Relaxed point defects in ZrS2 (P-3m1)

Each is one defect in a periodic cell, named by the atoms that it adds and removes. Nearby atoms may have rearranged, and its site needn't be the most stable one. Unless it was free, the lattice is the bulk crystal's, which may come from another functional.

Sc in place of one Zr atom (S72ScZr35, charge -1), relaxed in r2SCAN+rVV10:
108
Lattice="11.0232 -6.3643 -5.8613 0 12.7285 -5.8613 11.0232 6.3643 5.8613" pbc="T T T"
S 11.025 -2.118 -7.304
S 9.191 1.062 -7.305
S 12.864 1.063 -7.306
S 7.352 4.242 -7.307
S 11.028 4.242 -7.308
S 14.702 4.243 -7.308
S 5.517 7.426 -7.306
S 9.189 7.426 -7.308
S 12.865 7.425 -7.308
S 16.537 7.425 -7.305
S 3.683 10.607 -7.305
S 7.353 10.605 -7.305
S 11.027 10.607 -7.307
S 14.701 10.605 -7.305
S 18.373 10.605 -7.304
Zr 9.205 -3.219 -5.861
Zr 7.358 -0.01 -5.863
Zr 11.028 -0.008 -5.852
Zr 5.514 3.182 -5.863
Zr 9.189 3.179 -5.863
Zr 12.866 3.179 -5.864
Zr 3.673 6.374 -5.863
Zr 7.349 6.365 -5.864
Zr 11.027 6.364 -5.868
Zr 14.705 6.364 -5.864
Zr 9.188 9.549 -5.863
Zr 12.866 9.549 -5.863
Zr 16.546 9.549 -5.852
Zr 1.821 9.58 -5.864
Zr 5.508 9.55 -5.852
S 11.027 -4.218 -4.427
S 9.187 -1.059 -4.422
S 12.868 -1.06 -4.421
S 7.352 2.125 -4.421
S 11.028 2.13 -4.418
S 14.701 2.124 -4.42
S 5.519 5.301 -4.421
S 9.192 5.305 -4.423
S 12.862 5.304 -4.423
S 16.535 5.301 -4.421
S 3.678 8.481 -4.421
S 7.36 8.48 -4.418
S 11.027 8.482 -4.423
S 14.694 8.48 -4.418
S 18.376 8.481 -4.421
S 1.862 11.656 -4.424
S 5.518 11.669 -4.421
S 9.193 11.665 -4.42
S 12.86 11.666 -4.421
S 16.537 11.67 -4.422
S 20.191 11.655 -4.424
S 1.861 1.072 -1.442
S 5.519 1.06 -1.444
S 9.192 1.063 -1.444
S 12.86 1.062 -1.444
S 16.535 1.059 -1.444
S 20.193 1.073 -1.442
S 3.68 4.248 -1.445
S 7.357 4.246 -1.446
S 11.027 4.245 -1.441
S 14.698 4.246 -1.445
S 18.375 4.248 -1.445
S 5.519 7.427 -1.443
S 9.191 7.424 -1.441
S 12.863 7.424 -1.441
S 16.535 7.428 -1.444
S 7.352 10.603 -1.443
S 11.027 10.601 -1.445
S 14.701 10.604 -1.444
S 9.187 13.787 -1.444
S 12.868 13.786 -1.444
S 11.026 16.947 -1.441
Sc 0.003 -0.001 -0.002
Zr 3.638 0.003 0
Zr 7.34 0 -0.002
Zr 11.026 0 -0.002
Zr 14.714 0 -0.002
Zr 18.418 0.002 -0.003
Zr 1.824 3.147 -0.003
Zr 5.506 3.177 -0.012
Zr 9.186 3.179 -0.001
Zr 12.868 3.179 -0.002
Zr 16.55 3.176 -0.012
Zr 3.672 6.354 -0.002
Zr 7.349 6.363 -0.001
Zr 11.027 6.364 0.004
Zr 14.706 6.363 -0.001
Zr 5.515 9.546 -0.001
Zr 9.189 9.55 -0.001
Zr 12.866 9.55 -0.001
Zr 7.359 12.738 -0.002
Zr 11.028 12.74 -0.011
Zr 9.213 15.943 0
S 3.683 2.124 1.444
S 7.351 2.123 1.441
S 11.027 2.122 1.442
S 14.703 2.123 1.44
S 18.37 2.122 1.446
S 5.516 5.302 1.441
S 9.19 5.302 1.444
S 12.865 5.303 1.444
S 16.538 5.301 1.441
S 7.352 8.485 1.443
S 11.027 8.486 1.444
S 14.701 8.485 1.444
S 9.192 11.667 1.441
S 12.863 11.667 1.441
S 11.028 14.844 1.445

One S vacancy (S47Zr24), relaxed in r2SCAN+rVV10:
71
Lattice="0 0 11.721 11.0232 6.3643 0 -11.0232 6.3643 0" pbc="T T T"
Zr 0 6.324 0.027
Zr -7.384 6.385 0.027
Zr -3.742 6.426 0.047
Zr 3.742 6.426 0.047
Zr 7.384 6.385 0.027
Zr -1.857 9.457 0.047
Zr 1.857 9.457 0.047
Zr -5.424 9.574 0.047
Zr 5.424 9.574 0.047
S -3.628 2.185 1.422
S 3.628 2.185 1.422
S -1.869 5.231 1.422
S 1.869 5.231 1.422
S -1.758 11.676 1.422
S 1.758 11.676 1.422
S -5.562 5.333 1.487
S 5.562 5.333 1.487
S 0 8.427 1.487
S -3.674 8.486 1.54
S 3.674 8.486 1.54
S -1.836 1.061 4.403
S 1.836 1.061 4.403
S -3.68 4.246 4.42
S 0 4.241 4.403
S 3.68 4.246 4.42
S -5.512 7.428 4.421
S -1.84 7.423 4.421
S 1.84 7.423 4.421
S 5.512 7.428 4.421
S -3.672 10.605 4.421
S 0 10.601 4.42
S 3.672 10.605 4.421
Zr -5.513 3.183 5.867
Zr -1.839 3.183 5.855
Zr 1.839 3.183 5.855
Zr 5.513 3.183 5.867
Zr -7.351 6.366 5.856
Zr -3.676 6.365 5.867
Zr 0 6.362 5.856
Zr 3.676 6.365 5.867
Zr 7.351 6.366 5.856
Zr -1.837 9.544 5.867
Zr 1.837 9.544 5.867
Zr 0 12.727 5.855
S -3.669 2.12 7.305
S 0 2.121 7.296
S 3.669 2.12 7.305
S -9.188 5.309 7.305
S -5.519 5.308 7.307
S -1.833 5.299 7.305
S 1.833 5.299 7.305
S 5.519 5.308 7.307
S 9.188 5.309 7.305
S -3.674 8.486 7.313
S 0 8.477 7.307
S 3.674 8.486 7.313
S -3.809 4.32 10.182
S 3.809 4.32 10.182
S 0 10.452 10.182
S -1.764 1.103 10.34
S 1.764 1.103 10.34
S 0 4.158 10.34
S -5.525 7.44 10.299
S -1.843 7.406 10.299
S 1.843 7.406 10.299
S 5.525 7.44 10.299
S -3.655 10.611 10.299
S 3.655 10.611 10.299
Zr -2.1 3.334 11.516
Zr 2.1 3.334 11.516
Zr 0 12.426 11.516
